Relaxed crystal structures

Y10RhAl3 (P63/mmc), relaxed in r2SCAN:
{"group": "P6_3/mmc", "cell": {"a": 9.649, "c": 9.592}, "sites": [["Y", "2a", 0, 0, 0], ["Y", "6h", 0.5418, 0.0836, 0.25], ["Y", "12k", 0.2072, 0.4144, 0.0599], ["Rh", "2c", "1/3", "2/3", 0.25], ["Al", "6h", 0.8869, 0.7738, 0.25]]}

Y3Al4 (Cmcm), relaxed in r2SCAN:
{"group": "Cmcm", "cell": {"a": 4.261, "b": 11.041, "c": 13.985}, "sites": [["Y", "8f", 0, 0.2879, 0.102], ["Y", "4c", 0, -0.0055, 0.25], ["Al", "8f", 0, 0.5751, 0.0968], ["Al", "4c", 0, 0.7121, 0.25], ["Al", "4a", 0, 0, 0]]}

Y3Al4 (Immm), relaxed in PBEsol:
{"group": "Immm", "cell": {"a": 3.588, "b": 4.466, "c": 19.507}, "sites": [["Y", "2a", 0, 0, 0], ["Y", "4j", 0.5, 0, 0.3048], ["Al", "4i", 0, 0, 0.4337], ["Al", "4j", 0.5, 0, 0.1396]]}

YAl (Pm-3m), relaxed in PBEsol:
{"group": "Pm-3m", "cell": {"a": 3.563}, "sites": [["Y", "1a", 0, 0, 0], ["Al", "1b", 0.5, 0.5, 0.5]]}

Y10OsAl3 (P63/mmc), relaxed in r2SCAN:
{"group": "P6_3/mmc", "cell": {"a": 9.61, "c": 9.659}, "sites": [["Y", "2a", 0, 0, 0], ["Y", "6h", 0.5393, 0.0786, 0.25], ["Y", "12k", 0.208, 0.416, 0.0598], ["Os", "2c", "1/3", "2/3", 0.25], ["Al", "6h", 0.8879, 0.7758, 0.25]]}

LiY3Al2 (P-3m1), relaxed in r2SCAN:
{"group": "P-3m1", "cell": {"a": 5.136, "c": 12.634}, "sites": [["Li", "2d", "1/3", "2/3", 0.1708], ["Y", "2c", 0, 0, 0.2539], ["Y", "2d", "1/3", "2/3", 0.4181], ["Y", "2d", "1/3", "2/3", 0.9154], ["Al", "1a", 0, 0, 0], ["Al", "1b", 0, 0, 0.5], ["Al", "2d", "1/3", "2/3", 0.6727]]}

LiY3Al2 (P-3m1), relaxed in r2SCAN:
{"group": "P-3m1", "cell": {"a": 5.152, "c": 6.334}, "sites": [["Li", "1a", 0, 0, 0], ["Y", "1b", 0, 0, 0.5], ["Y", "2d", "1/3", "2/3", 0.8225], ["Al", "2d", "1/3", "2/3", 0.3109]]}

Y3Ga3Al (C2/m), relaxed in r2SCAN:
{"group": "C2/m", "cell": {"a": 10.897, "b": 4.323, "c": 14.138, "beta": 110.16}, "sites": [["Y", "4i", 0.0205, 0, 0.376], ["Y", "4i", 0.1046, 0, 0.9225], ["Y", "4i", 0.2406, 0, 0.2239], ["Ga", "4i", 0.3719, 0, 0.456], ["Ga", "4i", 0.3914, 0, 0.9254], ["Ga", "4i", 0.4678, 0, 0.7705], ["Al", "4i", 0.2617, 0, 0.604]]}

Y3Ga3Al (Cmcm), relaxed in r2SCAN:
{"group": "Cmcm", "cell": {"a": 4.176, "b": 10.79, "c": 13.896}, "sites": [["Y", "8f", 0, 0.2928, 0.1017], ["Y", "4c", 0, 1.0021, 0.25], ["Ga", "8f", 0, 0.5815, 0.1007], ["Ga", "4c", 0, 0.7231, 0.25], ["Al", "4a", 0, 0, 0]]}
